Relaxed structures: Im-3m Na(110) on I41/amd ThCl4(101)

4 cells of Na(110) on 1 of ThCl4(101), with [1-11] along [1-1-1]; the film is strained by +1.6% and −4.2% in the plane and +0.4% along its normal. The learned potential PET-MAD placed the film on the substrate, for up to three pairs of terminations. DFT then relaxed up to 6 Å on each side of the interface, with the rest of the substrate held and the rest of the film rigid, and the same atoms of each slab alone.

The interface (Cl32Na16Th8), relaxed in r2SCAN+rVV10:
56
Lattice="7.0828 0 0 1.9781 6.8009 0 0 0 46.08" pbc="T T F"
Cl 1.329 1.014 7.108
Cl 4.927 3.7 7.918
Cl 4.715 0.202 8.357
Cl 1.523 4.472 8.362
Th 2.759 2.068 8.948
Th 6.336 4.753 10.114
Cl 7.585 2.384 10.641
Cl 4.401 6.602 10.632
Cl 4.152 3.109 11.034
Cl 8.216 6.18 11.486
Cl 6.011 4.511 13.054
Cl 1.096 0.822 13.6
Cl 4.637 1.496 13.956
Cl 2.731 4.035 13.956
Th 7.912 5.939 14.385
Th 2.393 1.796 15.79
Cl 7.574 3.7 16.219
Cl 5.668 6.239 16.219
Cl 0.149 0.112 16.575
Cl 4.295 3.223 17.121
Cl 2.054 1.542 18.673
Cl 6.2 4.654 19.219
Cl 5.858 1.065 19.575
Cl 2.659 5.327 19.575
Th 3.956 2.969 20.004
Th 7.498 5.628 21.409
Cl 3.618 0.731 21.838
Cl 1.712 3.27 21.838
Cl 5.253 3.943 22.194
Cl 0.338 0.254 22.74
Cl 7.155 5.396 24.352
Cl 2.257 1.664 24.842
Cl 3.91 4.927 25.146
Cl 5.867 2.389 25.172
Th 0.037 0.016 25.584
Th 3.647 2.721 26.93
Cl 4.972 0.384 27.628
Cl 1.733 4.616 27.599
Cl 1.356 0.963 27.936
Cl 5.473 4.139 28.352
Na 7.749 3.059 29.872
Na 5.173 6.618 29.922
Na 8.705 6.458 30.073
Na 4.189 3.18 30.648
Na 1.903 1.46 32.965
Na 6.398 4.758 33.059
Na 5.495 1.28 33.153
Na 2.812 4.945 33.184
Na 4.146 3.108 36.075
Na 7.688 3.108 36.075
Na 5.135 6.508 36.075
Na 8.677 6.508 36.075
Na 1.881 1.412 39.041
Na 5.423 1.412 39.041
Na 2.87 4.812 39.041
Na 6.412 4.812 39.041

The strained slab of Im-3m Na(110) alone (Na16), relaxed in r2SCAN+rVV10:
16
Lattice="7.0828 0 0 1.9781 6.8009 0 0 0 22.4" pbc="T T F"
Na 4.146 3.099 6.785
Na 7.685 3.114 6.823
Na 5.116 6.499 6.813
Na 8.663 6.518 6.786
Na 1.883 1.409 9.72
Na 5.419 1.413 9.696
Na 2.859 4.81 9.691
Na 6.404 4.818 9.717
Na 4.144 3.11 12.648
Na 7.685 3.11 12.648
Na 5.133 6.511 12.648
Na 8.674 6.511 12.648
Na 1.879 1.414 15.615
Na 5.42 1.414 15.615
Na 2.868 4.814 15.615
Na 6.409 4.814 15.615
